Relaxed structures from a DFT study of the etch step (*O)SiF3 + CF2(g) → SiF3-CF2-*O (CF2 inserting into the Si-O back bond; once the site has reacted with 2 HF) on amorphous SiO2 with 4.1 OH per nm²

They can include metastable forms and reference structures, such as a clean host or a free molecule. Learned potentials proposed many of the starting structures, and made any amorphous part.

A slab (CF5H13O59Si29), relaxed in r2SCAN+rVV10 with the first 34 atoms held:
107
Lattice="12.0481 0 0 -0.1842 12.0409 0 0 0 27.5" pbc="T T F"
H 6.495 8.504 6
H 1.397 2.37 6.221
H 5.891 4.253 6.189
H 11.44 11.547 6.235
O 0.269 11.591 6.618
O 0.771 2.226 6.933
O 8.161 3.645 7.092
H 10.633 4.226 7.212
Si 6.606 3.958 7.436
Si 6.571 8.685 7.449
Si 0.771 0.764 7.654
O 7.192 10.182 7.743
H 2.94 4.14 7.884
Si 9.444 3.98 8.027
O 5.941 2.668 8.148
O 7.549 7.546 8.092
O 5.076 8.57 8.086
O 2.237 0.405 8.21
O 6.488 5.182 8.481
O 9.145 0.083 8.704
O 11.695 0.874 8.784
O 9.067 5.368 8.81
O 3.884 10.753 8.875
O 9.703 2.679 8.951
Si 7.654 6.183 8.968
Si 7.948 10.878 9
Si 3.326 0.06 9.347
Si 10.2 1.178 9.301
Si 4.285 9.267 9.312
O 8.806 9.659 9.647
O 2.968 8.441 9.835
O 6.863 11.426 10.101
O 5.329 9.28 10.562
O 2.308 11.819 10.685
Si 2.947 4.269 9.351
O 2.971 5.867 9.495
Si 5.348 2.519 9.65
O 4.481 1.15 9.66
O 4.317 3.705 9.998
O 1.717 3.581 10.189
O 7.346 6.469 10.526
Si 2.871 7.022 10.589
O 6.58 2.671 10.689
O 10.269 1.043 10.905
Si 9.273 9.521 11.193
O 1.458 6.794 11.353
O 10.825 9.891 11.372
O 4.173 7.038 11.57
Si 1.282 3.245 11.728
Si 7.15 11.527 11.71
O 11.721 3.065 11.795
O 9.016 8.038 11.752
O 9.045 3.144 11.912
Si 4.992 8.411 11.92
Si 10.375 2.197 12.044
Si 7.527 2.538 11.999
Si 7.691 7.131 11.951
O 7.779 0.957 12.145
O 8.381 10.548 12.061
Si 2.057 0.271 12.153
O 2.037 1.896 12.246
O 0.366 11.775 12.319
O 6.441 8.019 12.503
O 1.688 4.522 12.673
Si 11.644 10.403 12.659
Si 1.22 6.077 12.787
O 5.958 11.177 12.751
O 4.011 9.236 12.896
O 8.013 6.042 13.084
O 0.604 9.207 13.061
O 6.758 3.066 13.319
O 2.798 11.603 13.277
O 11.743 6.143 13.354
O 10.425 1.481 13.49
O 2.04 7.038 13.833
H 7.231 3.652 13.944
O 10.65 10.84 13.874
Si 3.446 10.291 13.987
Si 1.297 8.422 14.305
H 6.568 1.459 14.392
Si 6.098 11.237 14.399
Si 10.754 0.296 14.529
Si 8.247 6.22 14.684
O 6.692 0.661 14.933
Si 11.298 6.554 14.884
O 9.726 6.845 14.942
O 2.362 9.477 14.909
O 7.173 10.14 14.947
O 4.646 10.769 14.943
H 8.089 10.443 14.977
O 8.097 4.673 15.166
O 0.067 0.688 15.303
O 0.097 7.916 15.289
H 7.14 8.108 15.267
O 7.158 7.15 15.412
O 9.498 0.158 15.569
O 11.573 5.358 15.939
H 0.336 0.024 15.961
H 8.288 4.37 16.056
H 0.412 5.019 16.07
F 8.417 2.281 16.714
Si 8.917 0.802 16.908
C -0.146 10.284 17.13
F 10.711 9.815 17.343
F 7.589 11.965 17.506
F 0.649 9.575 17.86
F 10.055 0.867 17.992

A slab (CF5H13O59Si29), relaxed in r2SCAN+rVV10 with the first 34 atoms held:
107
Lattice="12.0481 0 0 -0.1842 12.0409 0 0 0 27.5" pbc="T T F"
H 6.495 8.504 6
H 1.397 2.37 6.221
H 5.891 4.253 6.189
H 11.44 11.547 6.235
O 0.269 11.591 6.618
O 0.771 2.226 6.933
O 8.161 3.645 7.092
H 10.633 4.226 7.212
Si 6.606 3.958 7.436
Si 6.571 8.685 7.449
Si 0.771 0.764 7.654
O 7.192 10.182 7.743
H 2.94 4.14 7.884
Si 9.444 3.98 8.027
O 5.941 2.668 8.148
O 7.549 7.546 8.092
O 5.076 8.57 8.086
O 2.237 0.405 8.21
O 6.488 5.182 8.481
O 9.145 0.083 8.704
O 11.695 0.874 8.784
O 9.067 5.368 8.81
O 3.884 10.753 8.875
O 9.703 2.679 8.951
Si 7.654 6.183 8.968
Si 7.948 10.878 9
Si 3.326 0.06 9.347
Si 10.2 1.178 9.301
Si 4.285 9.267 9.312
O 8.806 9.659 9.647
O 2.968 8.441 9.835
O 6.863 11.426 10.101
O 5.329 9.28 10.562
O 2.308 11.819 10.685
Si 2.948 4.272 9.348
O 2.975 5.87 9.494
Si 5.346 2.519 9.649
O 4.48 1.151 9.659
O 4.315 3.706 9.997
O 1.714 3.587 10.18
O 7.338 6.468 10.524
Si 2.87 7.024 10.589
O 6.571 2.672 10.694
O 10.265 1.049 10.905
Si 9.27 9.518 11.195
O 1.453 6.799 11.345
O 10.817 9.892 11.395
O 4.166 7.041 11.576
Si 1.275 3.255 11.717
O 9.01 8.033 11.749
Si 7.151 11.517 11.715
O 11.711 3.088 11.771
O 9.028 3.148 11.904
Si 7.684 7.128 11.949
Si 4.987 8.415 11.922
Si 10.369 2.217 12.029
Si 7.515 2.532 12.005
Si 2.043 0.277 12.145
O 7.764 0.951 12.148
O 8.388 10.55 12.061
O 2.023 1.903 12.237
O 0.351 11.786 12.298
O 6.434 8.012 12.506
O 1.685 4.528 12.665
Si 11.633 10.422 12.675
Si 1.213 6.082 12.778
O 5.977 11.136 12.768
O 4.005 9.242 12.9
O 8.008 6.032 13.075
O 0.587 9.224 13.079
O 6.753 3.045 13.335
O 11.731 6.137 13.335
O 2.77 11.605 13.277
O 10.434 1.516 13.479
O 2.024 7.044 13.83
O 10.674 10.89 13.91
H 7.226 3.635 13.955
Si 3.43 10.298 13.985
Si 1.279 8.424 14.315
Si 6.119 11.155 14.417
Si 10.79 0.357 14.533
H 6.655 1.354 14.452
Si 8.239 6.194 14.675
Si 11.291 6.535 14.867
O 9.717 6.826 14.937
O 2.349 9.481 14.912
O 7.088 9.969 14.949
O 4.622 10.801 14.936
O 6.804 0.547 14.97
O 0.149 0.792 15.216
O 8.115 4.642 15.15
H 7.049 8.048 15.216
O 0.075 7.899 15.284
H 7.963 10.118 15.348
O 7.144 7.102 15.419
O 9.598 0.302 15.633
H 0.516 0.246 15.913
O 11.572 5.333 15.915
H 0.415 5.004 16.043
H 8.248 4.348 16.053
F 8.241 2.293 16.734
C 9.492 9.418 16.668
Si 8.921 0.891 16.94
F 10.626 9.977 16.989
F 9.364 8.418 17.476
F 7.712 11.914 17.544
F 10.022 1.112 18.042

A slab (CF5H13O59Si29), relaxed in r2SCAN+rVV10 with the first 34 atoms held:
107
Lattice="12.0481 0 0 -0.1842 12.0409 0 0 0 27.5" pbc="T T F"
H 6.495 8.504 6
H 1.397 2.37 6.221
H 5.891 4.253 6.189
H 11.44 11.547 6.235
O 0.269 11.591 6.618
O 0.771 2.226 6.933
O 8.161 3.645 7.092
H 10.633 4.226 7.212
Si 6.606 3.958 7.436
Si 6.571 8.685 7.449
Si 0.771 0.764 7.654
O 7.192 10.182 7.743
H 2.94 4.14 7.884
Si 9.444 3.98 8.027
O 5.941 2.668 8.148
O 7.549 7.546 8.092
O 5.076 8.57 8.086
O 2.237 0.405 8.21
O 6.488 5.182 8.481
O 9.145 0.083 8.704
O 11.695 0.874 8.784
O 9.067 5.368 8.81
O 3.884 10.753 8.875
O 9.703 2.679 8.951
Si 7.654 6.183 8.968
Si 7.948 10.878 9
Si 3.326 0.06 9.347
Si 10.2 1.178 9.301
Si 4.285 9.267 9.312
O 8.806 9.659 9.647
O 2.968 8.441 9.835
O 6.863 11.426 10.101
O 5.329 9.28 10.562
O 2.308 11.819 10.685
Si 2.948 4.273 9.348
O 2.975 5.87 9.494
Si 5.346 2.519 9.65
O 4.48 1.151 9.659
O 4.314 3.705 9.996
O 1.713 3.589 10.181
O 7.338 6.468 10.524
Si 2.869 7.024 10.589
O 6.57 2.674 10.695
O 10.265 1.05 10.905
Si 9.27 9.518 11.195
O 1.452 6.799 11.346
O 10.817 9.891 11.395
O 4.165 7.042 11.576
Si 1.274 3.256 11.718
O 9.009 8.033 11.749
Si 7.152 11.518 11.714
O 11.71 3.089 11.771
O 9.028 3.149 11.904
Si 7.684 7.128 11.948
Si 4.987 8.415 11.923
Si 10.368 2.218 12.029
Si 7.515 2.532 12.006
Si 2.042 0.278 12.145
O 7.765 0.952 12.146
O 8.389 10.55 12.06
O 2.022 1.903 12.236
O 0.35 11.787 12.296
O 6.433 8.011 12.506
O 1.683 4.529 12.667
Si 11.633 10.423 12.675
Si 1.212 6.083 12.78
O 5.979 11.136 12.768
O 4.006 9.243 12.9
O 8.01 6.031 13.074
O 0.588 9.225 13.08
O 6.755 3.043 13.337
O 11.731 6.139 13.337
O 2.769 11.606 13.277
O 10.433 1.518 13.479
O 2.024 7.045 13.83
O 10.676 10.892 13.911
H 7.227 3.635 13.956
Si 3.431 10.299 13.985
Si 1.279 8.426 14.316
Si 6.122 11.152 14.417
Si 10.799 0.361 14.531
H 6.662 1.351 14.457
Si 8.239 6.197 14.674
Si 11.289 6.539 14.869
O 9.715 6.832 14.938
O 2.351 9.482 14.913
O 7.089 9.963 14.943
O 4.622 10.804 14.936
O 6.814 0.541 14.971
O 0.166 0.795 15.198
O 8.116 4.646 15.151
H 7.042 8.048 15.205
O 0.077 7.9 15.286
O 7.141 7.104 15.415
H 7.954 10.104 15.366
O 9.619 0.311 15.644
H 0.552 0.238 15.877
O 11.566 5.335 15.916
H 0.409 5.007 16.049
H 8.247 4.355 16.056
F 8.239 2.294 16.731
C 9.458 9.424 16.674
Si 8.936 0.902 16.947
F 10.606 9.955 16.988
F 9.302 8.438 17.494
F 7.737 11.917 17.555
F 10.033 1.143 18.049

A slab (CF5H13O59Si29), relaxed in r2SCAN+rVV10 with the first 34 atoms held:
107
Lattice="12.0481 0 0 -0.1842 12.0409 0 0 0 27.5" pbc="T T F"
H 6.495 8.504 6
H 1.397 2.37 6.221
H 5.891 4.253 6.189
H 11.44 11.547 6.235
O 0.269 11.591 6.618
O 0.771 2.226 6.933
O 8.161 3.645 7.092
H 10.633 4.226 7.212
Si 6.606 3.958 7.436
Si 6.571 8.685 7.449
Si 0.771 0.764 7.654
O 7.192 10.182 7.743
H 2.94 4.14 7.884
Si 9.444 3.98 8.027
O 5.941 2.668 8.148
O 7.549 7.546 8.092
O 5.076 8.57 8.086
O 2.237 0.405 8.21
O 6.488 5.182 8.481
O 9.145 0.083 8.704
O 11.695 0.874 8.784
O 9.067 5.368 8.81
O 3.884 10.753 8.875
O 9.703 2.679 8.951
Si 7.654 6.183 8.968
Si 7.948 10.878 9
Si 3.326 0.06 9.347
Si 10.2 1.178 9.301
Si 4.285 9.267 9.312
O 8.806 9.659 9.647
O 2.968 8.441 9.835
O 6.863 11.426 10.101
O 5.329 9.28 10.562
O 2.308 11.819 10.685
Si 2.945 4.268 9.351
O 2.97 5.866 9.494
O 4.482 1.15 9.66
Si 5.348 2.519 9.651
O 4.316 3.705 9.998
O 1.715 3.577 10.187
O 7.34 6.469 10.525
Si 2.87 7.021 10.589
O 6.578 2.674 10.693
O 10.268 1.044 10.905
Si 9.268 9.519 11.196
O 1.459 6.793 11.353
O 10.818 9.891 11.386
O 4.173 7.037 11.568
Si 1.284 3.245 11.729
Si 7.148 11.528 11.709
O 11.722 3.061 11.803
O 9.01 8.035 11.753
O 9.044 3.145 11.915
Si 7.683 7.13 11.949
Si 4.988 8.412 11.919
Si 10.374 2.196 12.045
Si 7.526 2.539 12.003
O 7.778 0.958 12.145
O 8.376 10.547 12.064
Si 2.055 0.27 12.152
O 2.037 1.894 12.246
O 0.364 11.772 12.32
O 6.437 8.024 12.503
O 1.699 4.521 12.667
Si 11.646 10.4 12.669
O 5.952 11.181 12.747
Si 1.227 6.074 12.79
O 4.008 9.237 12.895
O 7.99 6.038 13.083
O 0.603 9.205 13.07
O 6.76 3.06 13.328
O 2.793 11.603 13.279
O 11.751 6.133 13.353
O 10.413 1.473 13.49
O 2.049 7.039 13.831
H 7.213 3.663 13.949
O 10.667 10.844 13.896
Si 3.44 10.289 13.987
Si 1.295 8.415 14.315
H 6.583 1.458 14.4
Si 6.093 11.238 14.394
Si 10.747 0.299 14.538
Si 8.237 6.245 14.679
O 6.702 0.654 14.934
Si 11.305 6.541 14.885
O 9.732 6.822 14.912
O 2.359 9.478 14.912
O 7.165 10.132 14.934
O 4.642 10.774 14.939
H 8.075 10.44 15.026
H 7.13 8.183 15.123
O 8.024 4.723 15.21
O 0.064 0.751 15.284
O 0.103 7.896 15.293
O 7.186 7.247 15.378
O 9.512 0.159 15.595
O 11.579 5.338 15.932
H 0.403 0.219 16.007
H 8.261 4.436 16.094
H 0.425 5.142 16.216
F 8.374 2.287 16.676
Si 8.901 0.825 16.912
F 9.226 9.117 16.94
F 7.589 11.972 17.515
C 8.621 8.187 17.651
F 10.032 0.943 17.998
F 7.516 8.746 18.042

A slab (CF5H13O59Si29), relaxed in r2SCAN+rVV10 with the first 34 atoms held:
107
Lattice="12.0481 0 0 -0.1842 12.0409 0 0 0 27.5" pbc="T T F"
H 6.495 8.504 6
H 1.397 2.37 6.221
H 5.891 4.253 6.189
H 11.44 11.547 6.235
O 0.269 11.591 6.618
O 0.771 2.226 6.933
O 8.161 3.645 7.092
H 10.633 4.226 7.212
Si 6.606 3.958 7.436
Si 6.571 8.685 7.449
Si 0.771 0.764 7.654
O 7.192 10.182 7.743
H 2.94 4.14 7.884
Si 9.444 3.98 8.027
O 5.941 2.668 8.148
O 7.549 7.546 8.092
O 5.076 8.57 8.086
O 2.237 0.405 8.21
O 6.488 5.182 8.481
O 9.145 0.083 8.704
O 11.695 0.874 8.784
O 9.067 5.368 8.81
O 3.884 10.753 8.875
O 9.703 2.679 8.951
Si 7.654 6.183 8.968
Si 7.948 10.878 9
Si 3.326 0.06 9.347
Si 10.2 1.178 9.301
Si 4.285 9.267 9.312
O 8.806 9.659 9.647
O 2.968 8.441 9.835
O 6.863 11.426 10.101
O 5.329 9.28 10.562
O 2.308 11.819 10.685
Si 2.949 4.272 9.349
O 2.973 5.869 9.495
Si 5.346 2.52 9.649
O 4.481 1.151 9.66
O 4.319 3.708 9.997
O 1.72 3.577 10.18
O 7.345 6.465 10.527
Si 2.867 7.023 10.592
O 6.578 2.672 10.688
O 10.269 1.049 10.905
Si 9.268 9.52 11.196
O 1.453 6.793 11.351
O 10.815 9.901 11.396
O 4.17 7.04 11.571
Si 1.287 3.253 11.722
O 9.014 8.035 11.75
Si 7.151 11.529 11.708
O 11.722 3.081 11.78
O 9.042 3.155 11.902
Si 4.991 8.411 11.921
Si 10.378 2.216 12.028
Si 7.528 2.54 11.994
Si 7.69 7.127 11.95
O 7.784 0.959 12.141
O 8.374 10.545 12.064
Si 2.053 0.271 12.152
O 2.031 1.896 12.241
O 0.36 11.78 12.328
O 6.441 8.017 12.501
O 1.698 4.526 12.662
Si 11.631 10.415 12.684
Si 1.219 6.078 12.792
O 5.959 11.184 12.753
O 4.019 9.242 12.902
O 8.009 6.035 13.084
O 0.577 9.22 13.102
O 6.763 3.054 13.323
O 11.736 6.132 13.344
O 2.792 11.602 13.277
O 10.432 1.511 13.479
O 2.039 7.053 13.82
H 7.206 3.678 13.932
O 10.641 10.884 13.899
Si 3.439 10.29 13.991
Si 1.284 8.415 14.332
H 6.586 1.471 14.366
Si 6.097 11.24 14.397
Si 10.767 0.343 14.527
Si 8.228 6.233 14.685
O 6.714 0.673 14.913
Si 11.312 6.525 14.889
O 9.729 6.792 14.932
O 2.359 9.479 14.915
O 4.642 10.789 14.939
O 7.179 10.162 14.965
H 8.074 10.503 15.08
O 8.028 4.699 15.216
O 0.084 0.774 15.275
O 0.09 7.886 15.301
H 7.16 8.152 15.269
O 7.161 7.192 15.404
O 9.487 0.21 15.589
H 11.341 4.518 15.912
O 11.767 5.378 15.933
H 0.377 0.285 16.047
H 7.721 4.529 16.11
F 9.694 2.33 16.294
C 9.302 1.038 16.637
F 6.817 2.499 16.842
Si 7.56 1.236 17.416
F 6.514 11.973 17.482
F 10.164 0.673 17.646
F 7.881 1.62 18.906

A slab (CF5H13O59Si29), relaxed in r2SCAN+rVV10 with the first 34 atoms held:
107
Lattice="12.0481 0 0 -0.1842 12.0409 0 0 0 27.5" pbc="T T F"
H 6.495 8.504 6
H 1.397 2.37 6.221
H 5.891 4.253 6.189
H 11.44 11.547 6.235
O 0.269 11.591 6.618
O 0.771 2.226 6.933
O 8.161 3.645 7.092
H 10.633 4.226 7.212
Si 6.606 3.958 7.436
Si 6.571 8.685 7.449
Si 0.771 0.764 7.654
O 7.192 10.182 7.743
H 2.94 4.14 7.884
Si 9.444 3.98 8.027
O 5.941 2.668 8.148
O 7.549 7.546 8.092
O 5.076 8.57 8.086
O 2.237 0.405 8.21
O 6.488 5.182 8.481
O 9.145 0.083 8.704
O 11.695 0.874 8.784
O 9.067 5.368 8.81
O 3.884 10.753 8.875
O 9.703 2.679 8.951
Si 7.654 6.183 8.968
Si 7.948 10.878 9
Si 3.326 0.06 9.347
Si 10.2 1.178 9.301
Si 4.285 9.267 9.312
O 8.806 9.659 9.647
O 2.968 8.441 9.835
O 6.863 11.426 10.101
O 5.329 9.28 10.562
O 2.308 11.819 10.685
Si 2.947 4.271 9.351
O 2.97 5.868 9.496
Si 5.347 2.52 9.65
O 4.481 1.151 9.66
O 4.318 3.707 9.997
O 1.718 3.58 10.186
O 7.342 6.467 10.525
Si 2.869 7.023 10.592
O 6.577 2.673 10.693
O 10.269 1.048 10.905
Si 9.27 9.517 11.195
O 1.455 6.797 11.354
O 10.818 9.895 11.388
O 4.171 7.039 11.571
Si 1.283 3.25 11.726
O 9.015 8.033 11.749
Si 7.152 11.526 11.708
O 11.72 3.074 11.788
O 9.041 3.149 11.91
Si 4.993 8.411 11.921
Si 10.375 2.207 12.037
Si 7.526 2.536 12
Si 7.689 7.126 11.951
O 7.782 0.956 12.141
O 8.379 10.544 12.063
Si 2.054 0.271 12.152
O 2.032 1.896 12.245
O 0.363 11.776 12.326
O 6.441 8.018 12.502
O 1.694 4.526 12.668
Si 11.637 10.408 12.675
Si 1.22 6.08 12.791
O 5.961 11.176 12.752
O 4.017 9.24 12.9
O 8.006 6.032 13.079
O 0.591 9.213 13.083
O 6.759 3.046 13.33
O 2.795 11.604 13.276
O 11.745 6.134 13.357
O 10.43 1.487 13.48
O 2.042 7.045 13.831
O 10.649 10.863 13.894
H 7.215 3.649 13.952
Si 3.443 10.292 13.988
Si 1.29 8.419 14.322
H 6.595 1.458 14.376
Si 6.105 11.228 14.397
Si 10.768 0.322 14.529
Si 8.239 6.215 14.68
O 6.726 0.657 14.916
Si 11.296 6.544 14.89
O 9.721 6.829 14.93
O 2.362 9.481 14.911
O 4.645 10.785 14.939
O 7.181 10.141 14.957
H 8.076 10.48 15.079
O 8.069 4.671 15.173
O 0.089 0.746 15.274
O 0.096 7.899 15.296
H 7.155 8.113 15.273
O 7.155 7.153 15.404
O 9.492 0.168 15.592
O 11.563 5.343 15.94
H 0.368 0.267 16.057
H 8.149 4.418 16.094
H 0.407 5.056 16.138
F 9.65 2.286 16.307
C 9.298 0.989 16.648
F 6.807 2.408 16.927
Si 7.56 1.131 17.448
F 6.523 11.86 17.46
F 10.183 0.638 17.644
F 7.881 1.449 18.955

A slab (CF5H13O59Si29), relaxed in r2SCAN+rVV10 with the first 34 atoms held:
107
Lattice="12.0481 0 0 -0.1842 12.0409 0 0 0 27.5" pbc="T T F"
H 6.495 8.504 6
H 1.397 2.37 6.221
H 5.891 4.253 6.189
H 11.44 11.547 6.235
O 0.269 11.591 6.618
O 0.771 2.226 6.933
O 8.161 3.645 7.092
H 10.633 4.226 7.212
Si 6.606 3.958 7.436
Si 6.571 8.685 7.449
Si 0.771 0.764 7.654
O 7.192 10.182 7.743
H 2.94 4.14 7.884
Si 9.444 3.98 8.027
O 5.941 2.668 8.148
O 7.549 7.546 8.092
O 5.076 8.57 8.086
O 2.237 0.405 8.21
O 6.488 5.182 8.481
O 9.145 0.083 8.704
O 11.695 0.874 8.784
O 9.067 5.368 8.81
O 3.884 10.753 8.875
O 9.703 2.679 8.951
Si 7.654 6.183 8.968
Si 7.948 10.878 9
Si 3.326 0.06 9.347
Si 10.2 1.178 9.301
Si 4.285 9.267 9.312
O 8.806 9.659 9.647
O 2.968 8.441 9.835
O 6.863 11.426 10.101
O 5.329 9.28 10.562
O 2.308 11.819 10.685
Si 2.948 4.27 9.35
O 2.97 5.867 9.496
Si 5.347 2.52 9.65
O 4.481 1.151 9.661
O 4.318 3.707 9.997
O 1.719 3.577 10.185
O 7.344 6.467 10.525
Si 2.869 7.023 10.591
O 6.578 2.672 10.692
O 10.269 1.047 10.904
Si 9.271 9.519 11.195
O 1.455 6.797 11.353
O 10.819 9.901 11.39
O 4.172 7.038 11.57
Si 1.285 3.249 11.726
O 9.017 8.034 11.749
Si 7.152 11.526 11.708
O 11.722 3.073 11.787
O 9.042 3.149 11.91
Si 4.993 8.41 11.92
Si 10.376 2.207 12.035
Si 7.527 2.536 12
Si 7.692 7.127 11.95
O 7.782 0.955 12.143
O 8.377 10.544 12.063
Si 2.057 0.27 12.154
O 2.034 1.895 12.245
O 0.367 11.777 12.336
O 6.443 8.018 12.501
O 1.695 4.525 12.666
Si 11.635 10.41 12.681
Si 1.22 6.079 12.79
O 5.961 11.177 12.753
O 4.018 9.238 12.899
O 8.009 6.033 13.079
O 0.583 9.212 13.09
O 6.76 3.044 13.331
O 2.802 11.603 13.275
O 11.744 6.132 13.357
O 10.431 1.486 13.477
O 2.042 7.044 13.83
H 7.21 3.655 13.95
O 10.643 10.867 13.896
Si 3.445 10.289 13.989
Si 1.288 8.417 14.325
H 6.593 1.462 14.373
Si 6.103 11.229 14.397
Si 10.754 0.323 14.533
Si 8.235 6.22 14.681
O 6.715 0.662 14.918
Si 11.298 6.535 14.891
O 9.722 6.817 14.934
O 2.362 9.477 14.91
O 4.648 10.779 14.94
O 7.185 10.149 14.958
H 8.078 10.495 15.08
O 8.045 4.678 15.178
O 0.061 0.744 15.306
O 0.098 7.889 15.301
H 7.164 8.129 15.27
O 7.157 7.169 15.4
O 9.467 0.168 15.584
O 11.565 5.33 15.936
H 8.066 4.437 16.105
H 0.237 0.364 16.169
H 0.409 5.057 16.153
F 9.606 2.293 16.275
C 9.263 0.998 16.629
F 6.773 2.422 16.909
Si 7.524 1.142 17.428
F 6.484 11.873 17.453
F 10.154 0.666 17.631
F 7.851 1.464 18.932

A slab (CF5H13O59Si29), relaxed in r2SCAN+rVV10 with the first 34 atoms held:
107
Lattice="12.0481 0 0 -0.1842 12.0409 0 0 0 27.5" pbc="T T F"
H 6.495 8.504 6
H 1.397 2.37 6.221
H 5.891 4.253 6.189
H 11.44 11.547 6.236
O 0.269 11.59 6.618
O 0.771 2.226 6.933
O 8.161 3.645 7.092
H 10.634 4.226 7.212
Si 6.606 3.958 7.436
Si 6.571 8.685 7.449
Si 0.771 0.764 7.654
O 7.192 10.182 7.744
H 2.94 4.14 7.884
Si 9.444 3.98 8.027
O 5.941 2.668 8.148
O 7.549 7.546 8.092
O 5.076 8.57 8.086
O 2.237 0.405 8.21
O 6.488 5.182 8.481
O 9.145 0.083 8.704
O 11.695 0.874 8.784
O 9.067 5.368 8.81
O 3.884 10.753 8.875
O 9.703 2.679 8.951
Si 7.654 6.183 8.968
Si 7.948 10.878 9
Si 3.326 0.06 9.346
Si 10.2 1.178 9.301
Si 4.285 9.267 9.312
O 8.806 9.659 9.647
O 2.968 8.441 9.835
O 6.863 11.426 10.101
O 5.329 9.28 10.562
O 2.308 11.819 10.685
Si 2.945 4.27 9.35
O 2.971 5.867 9.496
Si 5.345 2.52 9.648
O 4.481 1.15 9.66
O 4.315 3.706 9.998
O 1.715 3.575 10.181
O 7.35 6.467 10.527
Si 2.868 7.022 10.592
O 6.576 2.675 10.687
O 10.267 1.05 10.905
Si 9.273 9.524 11.195
O 1.455 6.793 11.351
O 10.819 9.908 11.387
O 4.172 7.038 11.571
Si 1.285 3.248 11.723
Si 7.151 11.529 11.708
O 11.722 3.07 11.792
O 9.02 8.04 11.751
O 9.037 3.157 11.898
Si 4.993 8.41 11.921
Si 10.37 2.212 12.034
Si 7.525 2.541 11.993
Si 7.697 7.131 11.951
O 7.779 0.96 12.141
O 8.378 10.549 12.063
Si 2.056 0.271 12.152
O 2.037 1.897 12.247
O 0.361 11.789 12.323
O 6.444 8.015 12.502
O 1.699 4.523 12.661
Si 11.638 10.42 12.675
Si 1.216 6.073 12.788
O 5.961 11.18 12.754
O 4.02 9.24 12.901
O 8.026 6.042 13.084
O 0.589 9.224 13.081
O 6.757 3.049 13.324
O 11.727 6.119 13.327
O 2.794 11.599 13.275
O 10.401 1.505 13.485
O 2.022 7.047 13.827
H 7.197 3.671 13.938
O 10.65 10.877 13.891
Si 3.436 10.285 13.992
Si 1.276 8.422 14.323
H 6.584 1.471 14.355
Si 6.092 11.236 14.398
Si 10.736 0.324 14.528
Si 8.231 6.216 14.689
O 6.69 0.678 14.913
Si 11.317 6.519 14.864
O 2.361 9.467 14.912
O 4.64 10.781 14.94
O 9.735 6.76 14.967
O 7.179 10.169 14.974
H 8.068 10.527 15.097
O 7.997 4.682 15.194
O 0.056 0.615 15.332
O 0.065 7.901 15.279
H 7.176 8.144 15.273
O 7.171 7.185 15.409
O 9.417 0.178 15.539
H 0.194 1.49 15.703
O 11.802 5.282 15.796
H 7.727 4.488 16.094
F 9.782 2.191 16.443
C 9.231 0.924 16.645
F 6.803 2.546 16.737
H 11.904 5.432 16.737
Si 7.472 1.25 17.337
F 6.54 -0.001 17.458
F 9.963 0.388 17.675
F 7.793 1.672 18.821
